Relaxed point defects in Ga7AlP8 (F-43m)

Each is one defect in a periodic cell, named by the atoms that it adds and removes. Nearby atoms may have rearranged, and its site needn't be the most stable one. Unless it was free, the lattice is the bulk crystal's, which may come from another functional.

In in place of one Al atom (Al3Ga28InP32), relaxed in r2SCAN:
64
Lattice="0 10.912 0 -10.912 0 0 0 0 10.912" pbc="T T T"
Al -0.001 5.452 0
Al -5.458 10.907 0
P -6.821 1.351 1.349
P -9.557 4.086 1.348
P -1.347 6.826 1.347
P -4.083 9.562 1.346
P -1.36 1.366 1.359
P -4.088 4.091 1.362
P -6.816 6.818 1.363
P -9.541 9.547 1.359
Ga -8.182 0.001 2.726
Ga -2.721 0.003 2.721
Ga -10.906 2.726 2.726
Ga -5.456 2.707 2.703
Ga -8.202 5.45 2.703
Ga -2.703 5.463 2.702
Ga -10.905 8.186 2.721
Ga -5.445 8.207 2.701
P -6.89 4.018 4.021
P -4.014 6.896 4.014
P -9.562 1.346 4.091
P -4.088 1.364 4.087
P -1.363 4.091 4.087
P -9.544 6.819 4.088
P -6.816 9.545 4.088
P -1.346 9.562 4.082
Ga -5.451 0.001 5.45
Ga -8.203 2.706 5.45
Ga -10.909 5.456 5.45
In -5.45 5.461 5.449
Ga -2.701 8.208 5.445
Ga -2.703 2.708 5.455
Ga -8.202 8.205 5.455
Al 0 10.908 5.457
P -6.816 1.364 6.816
P -1.351 1.351 6.82
P -9.545 4.091 6.816
P -1.364 6.818 6.815
P -4.09 9.546 6.815
P -9.557 9.558 6.822
P -4.022 4.018 6.89
P -6.892 6.889 6.892
Ga -8.181 0.003 8.179
Ga -2.727 0 8.181
Ga -10.906 2.727 8.179
Ga -5.45 2.706 8.203
Ga -8.203 5.457 8.202
Ga -2.703 5.45 8.201
Ga -10.908 8.18 8.181
Ga -5.456 8.206 8.202
P -9.545 1.363 9.545
P -6.817 4.091 9.545
P -4.089 6.818 9.544
P -1.36 9.547 9.542
P -4.092 1.345 9.561
P -1.348 4.086 9.556
P -9.562 6.817 9.56
P -6.823 9.559 9.556
Ga -10.908 -0.001 10.908
Ga -8.18 2.727 10.906
Ga -2.727 2.726 10.905
Ga -5.451 5.456 10.908
Ga -8.182 8.18 10.906
Ga -2.722 8.186 10.904

In in place of one Al atom (Al3Ga28InP32, charge +2), loosely relaxed in r2SCAN:
64
Lattice="0 10.912 0 -10.912 0 0 0 0 10.912" pbc="T T T"
Ga -8.182 2.73 0.025
Ga -2.733 8.178 0.02
Al -0.017 5.455 0.096
Al -5.458 10.895 0.096
P -4.021 4.023 1.174
P -6.888 6.891 1.174
P -1.339 1.348 1.365
P -6.812 1.399 1.41
P -9.513 4.1 1.41
P -1.413 6.816 1.421
P -4.096 9.498 1.421
P -9.564 9.573 1.365
Ga -5.329 2.756 2.622
Ga -2.776 5.34 2.644
Ga -8.156 5.584 2.621
Ga -5.572 8.136 2.645
Ga -2.735 0.009 2.716
Ga -0.004 2.744 2.726
Ga -10.902 8.177 2.716
Ga -8.168 10.909 2.726
P -6.304 4.608 3.714
P -4.66 6.252 3.784
P -9.532 1.38 4.08
P -4.077 1.388 4.075
P -1.387 4.086 4.084
P -9.524 6.834 4.075
P -6.826 9.525 4.084
P -1.341 9.571 4.07
Ga -5.449 0.005 5.383
Ga -10.908 5.463 5.384
Al -10.896 0.015 5.482
Ga -2.692 2.696 5.454
Ga -8.216 8.22 5.454
Ga -8.324 2.588 5.662
Ga -2.524 8.388 5.67
In -5.494 5.418 5.993
P -6.764 1.348 6.823
P -1.35 1.351 6.83
P -9.563 4.148 6.822
P -1.359 6.768 6.815
P -9.561 9.561 6.831
P -4.144 9.554 6.815
P -3.939 3.915 7.034
P -6.997 6.972 7.033
Ga -8.197 0.021 8.182
Ga -10.891 2.715 8.183
Ga -0.016 8.197 8.186
Ga -2.715 10.896 8.186
Ga -5.449 2.648 8.292
Ga -2.667 5.443 8.276
Ga -8.265 5.464 8.292
Ga -5.468 8.245 8.275
P -4.083 6.829 9.543
P -4.089 1.264 9.591
P -9.535 1.377 9.557
P -6.837 4.075 9.552
P -1.277 4.082 9.576
P -9.647 6.824 9.591
P -1.379 9.533 9.558
P -6.83 9.634 9.576
Ga -2.649 2.649 10.821
Ga -8.263 8.263 10.821
Ga -10.91 0.002 10.897
Ga -5.459 5.452 10.866
